Relaxed point defects in HfVB4 (P6/mmm)

Each is one defect in a periodic cell, named by the atoms that it adds and removes. Nearby atoms may have rearranged, and its site needn't be the most stable one. Unless it was free, the lattice is the bulk crystal's, which may come from another functional.

As in place of one Hf atom (AsB64Hf15V16), relaxed in PBEsol:
96
Lattice="1.5287 7.9432 -6.4416 1.5287 7.9432 6.4416 7.6434 -2.6477 6.4416" pbc="T T T"
B 1.52 6.179 -4.676
B 3.051 7.051 -4.666
V 3.059 5.29 -3.21
B 1.529 4.41 -1.731
B 1.53 6.175 -1.727
B 4.592 6.176 -1.732
B 3.059 7.058 -1.727
B 6.116 7.058 -1.738
B 3.06 8.827 -1.728
B 4.586 9.708 -1.73
B 3.056 12.359 -1.737
Hf 1.532 2.65 0.001
Hf 4.591 2.651 0.001
Hf 3.062 5.291 0.001
Hf 6.14 5.294 0.001
Hf 1.528 7.943 0.001
Hf 4.592 7.939 0.001
Hf 7.652 7.925 0.001
Hf 3.057 10.598 0.001
Hf 6.112 10.589 0.001
Hf 4.575 13.255 0.001
B 4.589 0.885 1.735
B 3.062 1.768 1.739
B 6.117 1.77 1.735
B 3.061 3.531 1.735
B 6.118 3.532 1.743
B 1.529 4.41 1.733
B 4.591 4.413 1.735
B 1.53 6.175 1.728
B 4.592 6.176 1.734
B 3.059 7.058 1.729
B 6.116 7.058 1.739
B 3.06 8.827 1.73
B 6.118 8.823 1.734
B 4.586 9.708 1.732
B 7.641 9.704 1.733
B 4.586 11.477 1.734
B 3.056 12.359 1.739
B 6.11 12.357 1.733
B 1.532 0.885 1.784
B 7.644 4.414 1.76
B 7.64 6.17 1.765
B 9.16 7.06 1.776
V 3.064 -0.003 3.223
V 4.585 2.647 3.225
V 7.637 2.641 3.234
V 1.529 2.655 3.224
V 3.059 5.29 3.212
V 6.105 5.294 3.234
V 4.592 7.94 3.22
V 7.639 7.948 3.232
V 3.058 10.598 3.22
V 6.114 10.591 3.219
V 9.166 5.292 3.256
B 4.589 0.88 4.71
B 7.643 0.882 4.708
B 6.113 1.761 4.711
B 3.057 3.534 4.71
B 6.112 3.529 4.714
B 4.581 4.413 4.711
B 7.639 4.41 4.716
B 1.52 6.179 4.678
B 4.586 6.178 4.709
B 7.642 6.18 4.715
B 3.051 7.051 4.668
B 6.112 7.063 4.711
B 9.171 7.064 4.714
B 3.061 8.828 4.659
B 6.117 8.828 4.708
B 9.173 8.832 4.71
B 4.591 9.711 4.705
B 7.646 9.713 4.708
B 4.589 11.475 4.708
B 7.646 11.475 4.701
B 6.12 12.356 4.708
B 9.173 12.357 4.683
Hf 7.641 2.641 6.443
Hf 6.108 5.297 6.443
Hf 4.59 7.945 6.443
Hf 7.642 7.95 6.443
As 1.787 8.089 6.443
Hf 9.183 10.613 6.443
B 7.643 0.882 8.177
B 6.112 3.529 8.171
B 7.639 4.41 8.169
B 4.586 6.178 8.177
B 7.642 6.18 8.17
B 6.112 7.063 8.174
B 9.17 7.064 8.171
B 9.173 8.832 8.175
V 9.166 5.292 9.629
V 7.637 2.641 9.651
V 6.105 5.293 9.651
V 7.639 7.948 9.653
B 7.64 6.17 11.12
B 9.16 7.06 11.109
